Relaxed crystal structures

Rb4BaS3 (Cmcm), relaxed in r2SCAN+rVV10:
{"group": "Cmcm", "cell": {"a": 5.967, "b": 16.502, "c": 15.514}, "sites": [["Ba", "4c", 0, 0.7752, 0.25], ["Rb", "8f", 0, 0.0542, 0.1114], ["Rb", "8f", 0, 0.2962, 0.0608], ["S", "4c", 0, 0.2024, 0.25], ["S", "8f", 0, 0.1367, 0.5795]]}

Rb2S (I41/amd), relaxed in r2SCAN+rVV10:
{"group": "I4_1/amd", "origin": 1, "cell": {"a": 6.245, "c": 16.531}, "sites": [["S", "4a", 0, 0, 0], ["Rb", "8e", 0, 0, 0.1961]]}

Rb4BaS3 (Imm2), relaxed in r2SCAN+rVV10:
{"group": "Imm2", "cell": {"a": 5.321, "b": 16.227, "c": 7.658}, "sites": [["Ba", "2b", 0, 0.5, 0.75], ["Rb", "4d", 0, 0.1334, 0.7227], ["Rb", "4d", 0, 0.1877, 0.2227], ["S", "2a", 0, 0, 0.0489], ["S", "4d", 0, 0.339, 0.956]]}

Ba3S2 (Fddd), relaxed in r2SCAN+rVV10:
{"group": "Fddd", "origin": 2, "cell": {"a": 12.796, "b": 9.086, "c": 27.037}, "sites": [["S", "16g", 0.125, 0.125, 0.0414], ["S", "16g", 0.125, 0.125, 0.3746], ["Ba", "16f", 0.125, 0.3673, 0.125], ["Ba", "32h", 0.3711, 0.1283, 0.0434]]}

Ra7Ba2Bi2S6 (Imm2), relaxed in r2SCAN+rVV10:
{"group": "Imm2", "cell": {"a": 4.827, "b": 20.186, "c": 14.449}, "sites": [["Bi", "4d", 0, 0.3417, 0.665], ["S", "2a", 0, 0, 0.3707], ["S", "2a", 0, 0, 0.6912], ["S", "4d", 0, 0.3393, 0.0108], ["S", "4d", 0, 0.3446, 0.3344], ["Ra", "4d", 0, 0.1794, 0.9915], ["Ra", "4d", 0, 0.1675, 0.3509], ["Ra", "4d", 0, 0.1652, 0.6735], ["Ra", "2b", 0, 0.5, 0.0227], ["Ba", "2b", 0, 0.5, 0.3241], ["Ba", "2b", 0, 0.5, 0.7321]]}

Rb4BaS3 (Imm2), relaxed in r2SCAN:
{"group": "Imm2", "cell": {"a": 5.338, "b": 16.398, "c": 7.724}, "sites": [["Ba", "2b", 0, 0.5, 0.75], ["Rb", "4d", 0, 0.1319, 0.7202], ["Rb", "4d", 0, 0.1878, 0.2195], ["S", "2a", 0, 0, 0.0491], ["S", "4d", 0, 0.3396, 0.9541]]}
